Relaxed point defects in ZnIn2P4S12 (P2/c)

Each is one defect in a periodic cell, named by the atoms that it adds and removes. Nearby atoms may have rearranged, and its site needn't be the most stable one. Unless it was free, the lattice is the bulk crystal's, which may come from another functional.

One interstitial Zn atom (In8P16S48Zn5, charge +2), relaxed in r2SCAN+rVV10:
77
Lattice="-12.0762 0 0.0404 -6.0381 10.4698 0.0202 -2.1038 0 -13.0877" pbc="T T T"
Zn -12.164 1.766 -12.158
S -9.899 1.745 -11.633
S -4 1.697 -11.587
S -13.299 3.703 -11.59
S -7.175 0.021 -11.523
S -10.186 5.247 -11.469
S -19.277 10.272 -11.523
S -7.085 3.578 -11.427
S -13.15 6.985 -11.441
S -16.174 8.758 -11.427
S -10.106 8.756 -11.439
S -16.255 5.273 -11.325
S -7.111 6.972 -11.34
P -3.115 0.03 -10.957
P -12.145 5.285 -10.96
P -15.124 10.439 -10.939
P -6.158 5.238 -10.84
Zn -15.148 6.955 -9.801
Zn -9.131 7.013 -9.815
In -12.15 8.906 -9.772
In -15.327 3.338 -9.653
In -9.065 3.431 -9.685
In -18.13 8.8 -9.621
P -9.154 0.039 -8.724
P -3.102 0.042 -8.723
P -12.117 5.226 -8.75
P -6.097 5.249 -8.63
S -11.076 0.132 -8.17
S -5.021 0.114 -8.174
S -14.098 1.649 -8.157
S -11.218 3.541 -8.182
S -14.09 5.276 -8.215
S -11.126 6.95 -8.24
S -14.261 8.74 -8.204
S -8.216 8.754 -8.188
S -8.073 1.619 -8.144
S -8.076 5.337 -8.119
S -17.125 6.938 -8.085
S -5.23 3.556 -8.029
S -12.115 8.853 -4.957
S -5.973 1.748 -4.877
S -3.033 3.495 -4.875
S -6.133 5.19 -4.851
S -12.178 5.252 -4.891
S -15.098 6.9 -4.911
S -9.042 6.888 -4.926
S -6.075 8.863 -4.893
S -9.141 10.411 -4.934
S -12.008 1.741 -4.77
S -9.108 3.489 -4.797
S -15.176 10.403 -4.81
P -11.062 10.456 -4.369
P -14.159 5.24 -4.344
P -8.112 5.233 -4.334
P -17.094 10.457 -4.252
In -2.04 1.542 -3.254
Zn -4.999 3.475 -3.267
Zn -11.134 3.636 -3.302
In -5.066 7.104 -3.253
In -11.115 7.163 -3.26
In -8.015 1.597 -3.241
P -14.07 5.229 -2.138
P -8.039 5.229 -2.131
P -11.108 10.444 -2.135
P -17.181 10.377 -2.016
S -13.07 3.496 -1.681
S -4.106 1.724 -1.639
S -7.06 3.496 -1.643
S -10.025 5.184 -1.633
S -3.967 5.158 -1.643
S -10.074 8.827 -1.567
S -13.034 10.378 -1.578
S -10.154 1.677 -1.508
S -13.134 6.884 -1.542
S -7.094 6.882 -1.543
S -16.126 8.77 -1.48
S -7.032 10.349 -1.535

One interstitial Zn atom (In8P16S48Zn5, charge -2), loosely relaxed in r2SCAN+rVV10:
77
Lattice="-12.0762 0 0.0404 -6.0381 10.4698 0.0202 -2.1038 0 -13.0877" pbc="T T T"
Zn -8.814 6.888 -12.443
S -6.596 7.031 -11.807
S -10.173 8.782 -11.61
S -13.298 0.114 -11.459
S -4.243 1.577 -11.462
S -10.17 1.743 -11.466
S -13.338 3.498 -11.529
S -6.939 3.463 -11.493
S -16.143 8.88 -11.457
S -7.205 0.186 -11.443
S -16.186 5.2 -11.322
P -12.3 5.227 -11.252
S -13.506 7.007 -11.294
P -6.092 5.185 -10.964
P -9.182 10.463 -10.967
P -9.144 0.107 -10.93
S -9.488 5.594 -10.758
In -12.247 8.787 -9.923
In -18.16 8.951 -9.858
In -15.169 3.256 -9.809
In -9.006 3.327 -9.803
Zn -15.15 6.807 -9.57
P -12.153 5.142 -8.971
Zn -9.229 6.763 -8.843
P -9.193 0.041 -8.699
P -6.062 5.224 -8.693
P -9.228 10.394 -8.731
S -11.171 3.551 -8.263
S -14.077 5.07 -8.229
S -17.19 7 -8.228
S -8.124 8.701 -8.229
S -14.263 8.784 -8.172
S -11.132 10.332 -8.154
S -11.113 0.061 -8.13
S -14.238 1.513 -8.084
S -8.143 1.638 -8.069
S -5.087 3.578 -8.136
S -11.435 6.934 -8.143
S -7.891 5.075 -7.824
S -14.723 6.789 -5.389
S -6.268 9.033 -5.018
S -3.034 3.476 -4.934
S -8.997 6.894 -4.875
S -12.177 8.853 -4.937
S -9.204 10.399 -4.929
S -12.016 1.816 -4.812
S -6.039 1.754 -4.844
S -9.093 3.516 -4.764
S -12.039 5.093 -4.815
S -6.133 5.156 -4.81
S -15.256 10.358 -4.825
P -14.065 5.201 -4.481
P -11.12 10.465 -4.358
P -11.167 0.009 -4.32
P -8.068 5.223 -4.277
In -2.054 1.595 -3.309
Zn -5.05 3.586 -3.279
In -11.16 7.122 -3.286
In -16.707 7.327 -3.333
In -8.124 1.563 -3.225
Zn -11.126 3.5 -3.189
P -14.121 5.197 -2.222
P -8.096 5.232 -2.058
P -11.145 10.461 -2.136
P -11.131 0.084 -2.045
S -4.146 1.742 -1.678
S -13.097 3.516 -1.681
S -13.243 6.908 -1.651
S -1.003 0.031 -1.572
S -10.174 1.884 -1.647
S -3.93 4.966 -1.598
S -10.074 5.255 -1.584
S -7.137 6.958 -1.588
S -10.14 8.821 -1.586
S -7.114 3.544 -1.529
S -13.063 10.41 -1.549
S -16.1 9.158 -1.167

One interstitial Zn atom (In8P16S48Zn5, charge -4), loosely relaxed in r2SCAN+rVV10:
77
Lattice="-12.0762 0 0.0404 -6.0381 10.4698 0.0202 -2.1038 0 -13.0877" pbc="T T T"
Zn -8.148 5.206 -13.039
S -6.813 3.577 -11.586
S -13.223 0.074 -11.47
S -10.198 1.526 -11.487
S -4.161 1.518 -11.527
S -13.091 3.629 -11.536
S -7.171 0.133 -11.432
S -10.102 5.244 -11.395
S -7.106 6.931 -11.422
S -13.21 7.005 -11.352
S -16.037 8.688 -11.354
S -10.037 8.668 -11.411
S -16.131 5.362 -11.336
P -5.988 5.249 -10.87
P -12.189 5.272 -10.929
P -9.101 10.445 -10.926
P -15.137 10.467 -10.862
Zn -9.125 6.89 -9.81
In -18.138 8.916 -9.763
In -12.118 8.892 -9.814
In -15.102 3.271 -9.727
In -9.051 3.28 -9.721
Zn -15.127 6.945 -9.675
P -12.118 5.229 -8.701
P -9.098 10.42 -8.685
P -6.046 5.248 -8.642
P -15.117 10.447 -8.616
S -11.099 6.954 -8.229
S -8.197 8.642 -8.234
S -14.173 8.677 -8.16
S -11.004 0.04 -8.079
S -4.983 0.037 -8.145
S -11.241 3.582 -8.065
S -5.183 3.574 -8.056
S -14.059 5.31 -8.113
S -7.992 5.372 -8.113
S -17.11 6.961 -8.126
S -14.042 1.481 -8.029
S -8.002 1.5 -7.975
S -6.217 9.016 -5.106
S -14.998 6.872 -4.997
S -8.969 6.887 -4.985
S -12.239 8.996 -5.008
S -12.2 5.128 -4.895
S -6.185 5.066 -4.932
S -15.266 10.422 -4.928
S -9.215 10.427 -4.916
S -12.08 1.819 -4.839
S -6.009 1.816 -4.827
S -9.151 3.504 -4.85
S -3.088 3.499 -4.847
P -11.159 0.037 -4.398
P -5.102 0.038 -4.373
P -8.123 5.214 -4.388
P -14.145 5.227 -4.341
In -5.123 7.214 -3.357
In -8.126 1.536 -3.251
In -2.071 1.575 -3.254
Zn -11.142 3.55 -3.293
Zn -5.067 3.54 -3.279
In -11.162 7.202 -3.278
P -8.177 5.211 -2.154
P -11.124 0.016 -2.146
P -5.082 0.02 -2.128
P -14.109 5.207 -2.104
S -10.225 1.806 -1.666
S -4.153 1.801 -1.652
S -4.06 5.158 -1.678
S -13.112 3.478 -1.638
S -7.078 3.515 -1.623
S -10.111 5.122 -1.642
S -7.017 10.358 -1.617
S -13.237 6.844 -1.46
S -16.052 8.984 -1.493
S -10.017 8.971 -1.492
S -13.041 10.389 -1.543
S -7.313 6.856 -1.427

One interstitial Zn atom (In8P16S48Zn5, charge +1, atomic moments summing to 0.6 μB), relaxed in r2SCAN+rVV10:
77
Lattice="-12.0762 0 0.0404 -6.0381 10.4698 0.0202 -2.1038 0 -13.0877" pbc="T T T"
Zn -12.166 1.775 -12.056
S -4.03 1.604 -11.658
S -9.895 1.742 -11.622
S -13.288 3.72 -11.62
S -7.171 0.027 -11.514
S -10.177 5.239 -11.46
S -19.268 10.26 -11.535
S -7.072 3.59 -11.399
S -16.29 5.358 -11.369
S -13.137 6.981 -11.443
S -10.102 8.709 -11.44
S -16.16 8.751 -11.428
S -7.129 6.978 -11.343
P -3.124 0.002 -10.978
P -12.14 5.275 -10.959
P -15.121 10.432 -10.934
P -6.149 5.266 -10.827
Zn -15.138 6.905 -9.804
Zn -9.136 6.998 -9.85
In -12.136 8.9 -9.765
In -9.058 3.442 -9.662
In -15.369 3.296 -9.604
In -18.131 8.785 -9.626
P -9.15 0.034 -8.725
P -3.061 0.009 -8.733
P -12.123 5.252 -8.741
P -6.125 5.254 -8.603
S -11.075 0.14 -8.184
S -4.991 0.111 -8.186
S -11.232 3.55 -8.187
S -14.056 5.351 -8.162
S -11.099 6.962 -8.247
S -14.263 8.735 -8.21
S -8.215 8.701 -8.21
S -14.027 1.548 -8.114
S -8.062 1.611 -8.142
S -8.116 5.386 -8.137
S -17.13 6.939 -8.079
S -5.348 3.575 -7.928
S -5.99 1.747 -4.866
S -3.028 3.496 -4.886
S -6.135 5.202 -4.853
S -12.176 5.254 -4.894
S -15.1 6.9 -4.919
S -9.043 6.895 -4.926
S -12.115 8.854 -4.948
S -6.066 8.872 -4.91
S -9.15 10.424 -4.931
S -12.011 1.749 -4.778
S -9.099 3.494 -4.806
S -15.172 10.425 -4.824
P -14.157 5.243 -4.353
P -11.069 10.461 -4.362
P -8.113 5.239 -4.336
P -17.089 10.466 -4.266
In -2.037 1.548 -3.253
Zn -5.001 3.477 -3.289
Zn -11.129 3.633 -3.321
In -5.071 7.11 -3.259
In -11.111 7.161 -3.254
In -8.033 1.6 -3.217
P -14.071 5.23 -2.146
P -8.043 5.234 -2.133
P -11.108 10.448 -2.131
P -17.17 10.388 -2.032
S -13.067 3.502 -1.686
S -3.967 5.155 -1.654
S -4.109 1.732 -1.644
S -7.057 3.507 -1.645
S -10.028 5.185 -1.638
S -10.071 8.833 -1.565
S -7.022 10.344 -1.559
S -13.032 10.379 -1.569
S -10.152 1.679 -1.506
S -13.137 6.887 -1.549
S -7.103 6.888 -1.544
S -16.118 8.776 -1.503

One interstitial Zn atom (In8P16S48Zn5, charge -1, atomic moments summing to 0.7 μB), loosely relaxed in r2SCAN+rVV10:
77
Lattice="-12.0762 0 0.0404 -6.0381 10.4698 0.0202 -2.1038 0 -13.0877" pbc="T T T"
Zn -8.822 6.935 -12.375
S -6.597 7.039 -11.805
S -10.198 8.792 -11.636
S -13.287 0.059 -11.53
S -4.22 1.583 -11.491
S -10.171 1.754 -11.461
S -13.345 3.504 -11.498
S -6.942 3.472 -11.506
S -16.147 8.895 -11.479
S -7.203 0.194 -11.446
S -16.19 5.204 -11.32
S -13.507 7.014 -11.286
P -12.304 5.233 -11.222
P -6.098 5.188 -10.967
P -9.171 10.459 -11.007
P -9.142 0.115 -10.935
S -9.5 5.592 -10.739
In -12.261 8.795 -9.912
In -18.144 8.96 -9.859
In -15.182 3.265 -9.791
In -9.011 3.329 -9.796
Zn -15.156 6.8 -9.582
P -12.162 5.162 -8.939
Zn -9.23 6.763 -8.829
P -9.206 10.399 -8.765
P -9.188 0.045 -8.702
P -6.063 5.23 -8.694
S -11.175 3.572 -8.239
S -14.086 5.102 -8.188
S -17.18 7 -8.229
S -8.114 8.705 -8.245
S -14.272 8.788 -8.161
S -11.11 10.358 -8.186
S -11.114 0.086 -8.145
S -14.207 1.513 -8.115
S -8.132 1.643 -8.08
S -5.096 3.574 -8.137
S -11.433 6.957 -8.126
S -7.886 5.083 -7.811
S -14.91 6.881 -5.069
S -6.133 8.947 -5.013
S -12.027 1.802 -4.86
S -6.013 1.755 -4.855
S -3.031 3.506 -4.914
S -12.152 8.85 -4.928
S -15.209 10.43 -4.899
S -9.186 10.409 -4.944
S -9.104 3.522 -4.768
S -6.139 5.132 -4.799
S -12.094 5.154 -4.835
S -8.981 6.914 -4.842
P -11.102 0.033 -4.38
P -14.092 5.223 -4.388
P -11.099 10.462 -4.363
P -8.088 5.225 -4.263
In -4.891 7.226 -3.361
In -2.044 1.588 -3.319
Zn -5.032 3.522 -3.262
In -11.143 7.133 -3.255
In -8.096 1.578 -3.232
Zn -11.127 3.501 -3.198
P -14.086 5.201 -2.167
P -11.116 0.042 -2.139
P -11.133 10.468 -2.137
P -8.11 5.196 -2.044
S -4.122 1.75 -1.68
S -3.959 5.116 -1.672
S -10.161 1.803 -1.637
S -13.112 3.486 -1.648
S -10.088 5.203 -1.579
S -13.18 6.881 -1.571
S -10.116 8.843 -1.571
S -13.049 10.419 -1.557
S -7.01 10.436 -1.615
S -7.104 3.523 -1.524
S -7.194 6.944 -1.547
S -16.089 8.973 -1.465

One interstitial In atom (In9P16S48Zn4, charge +1), relaxed in r2SCAN+rVV10:
77
Lattice="-12.0762 0 0.0404 -6.0381 10.4698 0.0202 -2.1038 0 -13.0877" pbc="T T T"
S -7.256 0.015 -11.459
S -10.198 1.625 -11.457
S -7.094 3.523 -11.416
S -13.141 3.596 -11.41
S -4.163 1.66 -11.335
S -16.258 5.235 -11.293
S -10.217 5.327 -11.318
S -13.177 6.995 -11.307
S -16.227 8.728 -11.297
S -13.261 0.158 -11.189
S -10.14 8.773 -11.224
S -7.145 6.875 -11.105
P -9.17 0.007 -10.875
P -12.21 5.26 -10.823
P -3.146 0.066 -10.719
P -6.123 5.116 -10.739
In -9.174 3.324 -9.769
Zn -15.199 6.969 -9.762
In -12.227 8.948 -9.654
In -15.133 3.339 -9.641
Zn -9.203 6.91 -9.557
In -18.196 8.868 -9.536
P -9.178 0.036 -8.645
P -12.136 5.238 -8.62
P -3.159 0.021 -8.506
P -6.064 5.156 -8.548
S -11.092 0.144 -8.062
S -8.098 1.636 -8.12
S -11.208 3.57 -8.063
S -8.057 5.177 -8.064
S -14.112 5.281 -8.102
S -17.158 6.908 -8.056
S -11.18 6.974 -8.089
S -14.304 8.736 -8.107
S -5.079 0.059 -7.964
S -5.106 3.523 -7.957
S -8.233 8.721 -8.039
S -14.158 1.625 -7.933
S -6.087 8.888 -5.094
S -15.166 10.447 -5.064
S -12.027 1.8 -5.034
S -9.093 3.479 -4.973
S -6.133 5.161 -4.951
S -15.025 6.949 -4.992
S -9.043 6.892 -4.997
S -5.935 1.75 -4.919
S -3.071 3.571 -4.929
S -12.148 5.248 -4.889
S -12.131 8.849 -4.907
S -9.134 10.361 -4.927
P -11.062 0.05 -4.578
P -8.129 5.206 -4.47
P -14.129 5.278 -4.381
P -11.054 10.455 -4.374
In -5.064 7.122 -3.486
In -8.032 1.571 -3.377
In -2.034 1.665 -3.437
Zn -11.083 3.544 -3.369
Zn -5.044 3.5 -3.238
In -11.067 7.17 -3.248
P -11.057 0.094 -2.375
P -8.064 5.181 -2.281
P -5.047 0.025 -2.167
P -14.074 5.274 -2.173
S -15.936 8.958 -1.906
S -0.894 0.003 -1.772
S -10.123 1.808 -1.789
S -7.132 6.903 -1.784
S -4.036 1.763 -1.699
S -13.11 3.534 -1.712
S -7.075 3.498 -1.718
S -10.018 5.187 -1.701
S -3.993 5.273 -1.726
S -6.971 0.018 -1.604
S -13.129 6.923 -1.567
S -10.071 8.871 -1.55
In -5.841 8.554 0.003

One interstitial In atom (In9P16S48Zn4, charge +3), loosely relaxed in r2SCAN+rVV10:
77
Lattice="-12.0762 0 0.0404 -6.0381 10.4698 0.0202 -2.1038 0 -13.0877" pbc="T T T"
S -6.85 6.937 -11.587
S -13.116 0.046 -11.457
S -7.075 0.085 -11.484
S -3.976 1.635 -11.479
S -12.95 3.579 -11.456
S -6.948 3.594 -11.538
S -9.993 1.712 -11.426
S -16.017 5.242 -11.384
S -13.025 7.003 -11.396
S -9.93 8.702 -11.304
S -16.037 8.794 -11.327
S -10.046 5.338 -11.132
P -2.951 0.02 -10.888
P -8.979 0.064 -10.872
P -5.894 5.258 -10.925
P -12.124 5.272 -10.85
Zn -15.06 7.044 -9.773
In -12.06 8.961 -9.764
In -15.024 3.321 -9.738
In -18.049 9.096 -9.655
In -9.17 3.296 -9.559
Zn -9.171 7.125 -9.483
P -3.006 0.058 -8.655
P -5.973 5.281 -8.727
P -9.01 0.067 -8.637
P -12.075 5.286 -8.626
S -14.065 5.315 -8.175
S -7.965 5.32 -8.236
S -17.097 7.032 -8.214
S -4.925 0.086 -8.103
S -10.924 0.208 -8.053
S -14.019 1.662 -8.053
S -7.92 1.663 -8.076
S -5.082 3.616 -8.124
S -11.147 7.031 -8.071
S -14.128 8.773 -8.136
S -8.042 8.793 -8.117
S -11.2 3.615 -7.976
S -3.042 3.438 -4.979
S -15.058 6.855 -5.034
S -6.269 8.811 -4.984
S -15.341 10.267 -4.959
S -12.136 1.7 -4.875
S -6.15 1.67 -4.932
S -9.105 6.855 -4.922
S -12.245 8.802 -4.949
S -9.264 10.38 -4.945
S -9.166 3.436 -4.791
S -6.224 5.149 -4.82
S -12.197 5.152 -4.829
P -14.188 5.181 -4.383
P -17.255 10.406 -4.376
P -11.183 10.408 -4.392
P -8.216 5.189 -4.323
Zn -5.032 3.342 -3.57
In -5.019 7.175 -3.505
In -8.216 1.368 -3.346
In -2.131 1.51 -3.289
In -11.236 7.143 -3.265
Zn -11.197 3.421 -3.235
P -14.137 5.194 -2.158
P -11.237 10.444 -2.159
P -8.289 5.208 -2.124
P -17.289 10.401 -2.141
S -4.141 5.131 -1.927
S -10.229 1.669 -1.68
S -4.261 1.766 -1.749
S -13.241 3.463 -1.61
S -10.242 5.218 -1.62
S -13.311 6.886 -1.551
S -16.275 8.751 -1.59
S -10.21 8.831 -1.567
S -13.148 10.413 -1.551
S -7.117 10.382 -1.569
S -7.326 3.529 -1.472
S -7.236 6.872 -1.514
In -6.027 5.236 0.01

One interstitial In atom (In9P16S48Zn4, charge -1), relaxed in r2SCAN+rVV10:
77
Lattice="-12.0762 0 0.0404 -6.0381 10.4698 0.0202 -2.1038 0 -13.0877" pbc="T T T"
S -10.037 1.339 -12.141
S -6.981 3.613 -11.635
S -7.163 0.058 -11.517
S -4.051 1.679 -11.52
S -13.229 3.759 -11.476
S -13.188 0.06 -11.431
S -16.224 5.333 -11.359
S -10.275 5.443 -11.439
S -13.185 7.048 -11.359
S -7.141 6.981 -11.414
S -16.109 8.646 -11.363
S -10.049 8.776 -11.393
P -15.153 10.457 -11.039
P -3.055 0.052 -10.919
P -6.147 5.245 -10.947
P -12.184 5.374 -10.818
In -11.698 1.996 -9.835
In -9.037 3.262 -9.8
Zn -9.172 6.925 -9.786
Zn -15.137 7.018 -9.803
In -18.174 8.777 -9.75
In -12.142 8.989 -9.769
In -15.299 3.431 -9.731
P -9.1 0.014 -8.703
P -3.088 0.064 -8.699
P -6.129 5.273 -8.724
P -12.174 5.368 -8.559
S -14.189 5.388 -8.168
S -8.07 5.367 -8.166
S -11.151 7.11 -8.184
S -14.239 8.694 -8.245
S -8.201 8.783 -8.163
S -4.997 0.202 -8.146
S -14.116 1.718 -8.117
S -5.254 3.569 -8.137
S -17.177 6.951 -8.14
S -17.046 10.296 -7.972
S -8.006 1.448 -7.919
S -11.284 3.904 -7.632
S -12.052 8.84 -5.008
S -9.101 10.464 -4.981
S -5.968 1.744 -4.907
S -3.034 3.538 -4.854
S -6.107 5.203 -4.871
S -15.047 6.938 -4.868
S -9.02 6.89 -4.947
S -6.086 8.828 -4.899
S -15.2 10.397 -4.905
S -12.025 1.729 -4.837
S -9.07 3.5 -4.848
S -12.162 5.235 -4.791
P -8.088 5.235 -4.364
P -11.026 10.462 -4.429
P -14.142 5.267 -4.29
P -17.108 10.444 -4.316
In -8.048 1.558 -3.282
In -2.028 1.581 -3.264
Zn -5.046 3.506 -3.282
Zn -11.074 3.502 -3.238
In -11.097 7.148 -3.25
In -5.037 7.135 -3.226
P -8.026 5.224 -2.157
P -11.082 10.43 -2.208
P -14.07 5.238 -2.087
P -17.141 10.466 -2.089
S -4.121 1.724 -1.682
S -10.13 1.758 -1.657
S -7.046 3.492 -1.678
S -13.005 10.278 -1.72
S -13.102 3.5 -1.62
S -10.003 5.183 -1.644
S -3.975 5.189 -1.629
S -10.017 8.841 -1.619
S -6.984 10.421 -1.56
S -13.121 6.889 -1.502
S -7.091 6.877 -1.55
S -16.101 8.864 -1.501

One interstitial In atom (In9P16S48Zn4, charge -3), loosely relaxed in r2SCAN+rVV10:
77
Lattice="-12.0762 0 0.0404 -6.0381 10.4698 0.0202 -2.1038 0 -13.0877" pbc="T T T"
S -10.725 5.071 -12.893
S -10.111 1.46 -11.667
S -6.679 7.053 -11.678
S -7.102 3.769 -11.577
S -10.062 8.78 -11.451
S -13.244 0.136 -11.428
S -7.103 0.067 -11.442
S -4.128 1.671 -11.361
S -16.074 5.192 -11.294
S -16.018 8.646 -11.346
In -9.106 5.706 -11.197
S -13.181 6.897 -11.16
S -13.09 3.482 -11.14
P -3.1 0.018 -10.909
P -5.988 5.278 -10.942
P -15.085 10.445 -10.933
P -12.058 5.17 -10.669
In -18.145 8.913 -9.851
In -12.109 8.816 -9.815
Zn -15.104 6.959 -9.69
In -15.1 3.334 -9.615
In -9.614 3.266 -9.614
Zn -9.199 6.782 -8.902
P -9.101 0.024 -8.719
P -6.026 5.273 -8.677
P -9.146 10.438 -8.649
P -12.255 5.192 -8.453
S -11.048 0.091 -8.198
S -17.137 7.025 -8.18
S -8.105 1.638 -8.133
S -5.114 3.571 -8.127
S -8.085 8.734 -8.147
S -14.198 8.771 -8.125
S -11.052 10.4 -8.057
S -14.149 1.547 -7.964
S -14.239 5.328 -7.993
S -11.308 6.977 -7.906
S -7.831 5.162 -7.808
S -11.499 3.568 -7.607
S -9.134 0.022 -4.955
S -8.824 3.467 -4.969
S -12.261 5.327 -4.956
S -6.044 8.903 -4.974
S -5.95 1.671 -4.897
S -6.08 5.312 -4.88
S -15.113 6.928 -4.895
S -9.02 6.854 -4.927
S -12.036 8.832 -4.916
S -12.058 1.754 -4.829
S -3.048 3.502 -4.849
S -9.068 10.426 -4.835
P -11.035 0.017 -4.341
P -14.182 5.266 -4.311
P -10.999 10.442 -4.32
P -8.037 5.252 -4.221
Zn -10.9 3.575 -3.845
Zn -5.076 3.616 -3.439
In -5.085 7.158 -3.262
In -8.02 1.564 -3.206
In -11.077 7.113 -3.24
In -2.033 1.635 -3.147
P -11.047 0.023 -2.112
S -10.285 4.972 -2.082
P -14.105 5.241 -2.101
P -11.068 10.404 -2.093
P -8.074 5.18 -1.871
S -6.848 3.435 -1.827
S -4.01 5.206 -1.682
S -7.085 6.981 -1.689
S -4.092 1.661 -1.562
S -10.099 1.751 -1.633
S -13.179 3.529 -1.566
S -13.192 6.927 -1.562
S -16.066 8.852 -1.575
S -13.006 10.295 -1.599
S -6.928 10.421 -1.555
S -10.043 8.773 -1.538

One interstitial In atom (In9P16S48Zn4, charge +2, atomic moments summing to 0.7 μB), relaxed in r2SCAN+rVV10:
77
Lattice="-12.0762 0 0.0404 -6.0381 10.4698 0.0202 -2.1038 0 -13.0877" pbc="T T T"
S -10.179 1.626 -11.458
S -7.114 3.539 -11.482
S -13.266 0.023 -11.371
S -7.236 0.015 -11.439
S -4.127 1.666 -11.43
S -13.135 3.592 -11.436
S -16.261 5.248 -11.367
S -10.215 5.33 -11.326
S -13.186 6.986 -11.32
S -16.209 8.733 -11.295
S -10.141 8.758 -11.308
S -7.151 6.916 -11.132
P -9.153 0.011 -10.863
P -3.151 0.052 -10.815
P -6.126 5.125 -10.833
P -12.208 5.255 -10.837
In -9.169 3.313 -9.768
Zn -15.2 6.959 -9.765
In -15.137 3.35 -9.695
In -12.257 8.907 -9.655
Zn -9.221 6.893 -9.552
In -18.161 8.899 -9.54
P -9.17 0.041 -8.63
P -3.139 0.018 -8.596
P -12.144 5.232 -8.631
P -6.071 5.168 -8.626
S -11.088 0.158 -8.052
S -8.092 1.64 -8.098
S -5.13 3.518 -8.051
S -11.204 3.578 -8.058
S -8.056 5.183 -8.107
S -14.121 5.273 -8.119
S -17.155 6.902 -8.095
S -11.194 6.981 -8.101
S -14.313 8.735 -8.087
S -8.226 8.721 -8.1
S -5.057 0.067 -8.049
S -14.128 1.615 -8.031
S -9.044 6.885 -5.001
S -14.987 6.958 -4.99
S -6.095 8.89 -5.018
S -15.168 10.411 -4.957
S -12.027 1.779 -4.93
S -5.944 1.763 -4.902
S -9.094 3.483 -4.906
S -3.067 3.574 -4.932
S -6.138 5.148 -4.947
S -12.129 5.238 -4.872
S -12.12 8.865 -4.918
S -9.13 10.386 -4.909
P -11.06 0.031 -4.469
P -5.017 -0.001 -4.382
P -8.123 5.22 -4.43
P -14.112 5.269 -4.38
In -5.009 7.092 -3.522
In -2.069 1.671 -3.393
In -8.028 1.599 -3.332
Zn -11.08 3.55 -3.311
In -11.07 7.181 -3.255
Zn -5.049 3.497 -3.245
P -11.061 0.1 -2.256
P -5.062 0.029 -2.152
P -8.061 5.21 -2.227
P -14.067 5.278 -2.171
S -7.158 7.006 -1.877
S -10.104 1.806 -1.697
S -4.057 1.771 -1.676
S -13.109 3.529 -1.699
S -3.994 5.271 -1.735
S -16.023 8.902 -1.712
S -6.983 0.035 -1.581
S -0.893 0.003 -1.645
S -7.052 3.555 -1.65
S -10.008 5.224 -1.647
S -13.121 6.919 -1.558
S -10.094 8.873 -1.533
In -5.907 8.449 -0.002

One interstitial In atom (In9P16S48Zn4, charge -2, atomic moments summing to 0.6 μB), loosely relaxed in r2SCAN+rVV10:
77
Lattice="-12.0762 0 0.0404 -6.0381 10.4698 0.0202 -2.1038 0 -13.0877" pbc="T T T"
S -10.624 5.041 -12.841
S -6.664 7.041 -11.705
S -10.154 8.838 -11.556
S -13.248 0.081 -11.458
S -10.125 1.584 -11.539
S -7.175 3.747 -11.529
S -7.135 0.107 -11.423
S -4.121 1.67 -11.408
S -16.031 8.719 -11.373
S -16.114 5.189 -11.319
In -9.119 6.108 -11.256
S -13.097 3.492 -11.186
S -13.189 6.872 -11.164
P -9.066 0.023 -10.912
P -3.104 0.016 -10.945
P -6.025 5.245 -10.938
P -12.048 5.15 -10.68
In -12.141 8.818 -9.825
In -18.145 8.911 -9.833
In -15.107 3.321 -9.658
Zn -15.118 6.937 -9.681
In -9.412 3.318 -9.631
Zn -9.213 6.743 -8.8
P -9.129 0.025 -8.686
P -6.03 5.248 -8.68
P -9.156 10.422 -8.68
P -12.249 5.194 -8.484
S -11.068 0.074 -8.158
S -17.142 7.002 -8.183
S -8.09 8.729 -8.151
S -8.124 1.648 -8.097
S -5.114 3.554 -8.141
S -14.208 8.774 -8.119
S -11.062 10.398 -8.092
S -14.156 1.531 -8.01
S -14.225 5.261 -7.979
S -11.346 6.982 -7.906
S -11.337 3.582 -7.75
S -7.847 5.107 -7.806
S -6.048 8.895 -4.977
S -5.955 1.667 -4.892
S -8.862 3.473 -4.938
S -3.051 3.485 -4.856
S -12.235 5.278 -4.941
S -6.08 5.278 -4.87
S -15.092 6.905 -4.9
S -9.006 6.855 -4.93
S -12.053 8.82 -4.899
S -15.167 10.465 -4.922
S -12.047 1.753 -4.836
S -9.082 10.406 -4.847
P -11.038 0.011 -4.348
P -14.171 5.238 -4.317
P -11.01 10.433 -4.319
P -8.039 5.247 -4.207
Zn -10.915 3.566 -3.746
Zn -5.069 3.577 -3.401
In -5.072 7.146 -3.275
In -8.03 1.562 -3.211
In -2.029 1.618 -3.17
In -11.055 7.112 -3.238
P -11.05 0.006 -2.119
P -14.092 5.224 -2.109
P -11.078 10.413 -2.09
S -10.249 5.001 -1.996
P -8.06 5.194 -1.861
S -6.877 3.425 -1.803
S -3.998 5.195 -1.676
S -7.077 6.998 -1.69
S -10.103 1.734 -1.623
S -4.094 1.679 -1.585
S -13.151 3.513 -1.588
S -13.173 6.907 -1.566
S -16.063 8.837 -1.579
S -13.011 10.321 -1.575
S -6.934 10.41 -1.57
S -10.052 8.785 -1.529
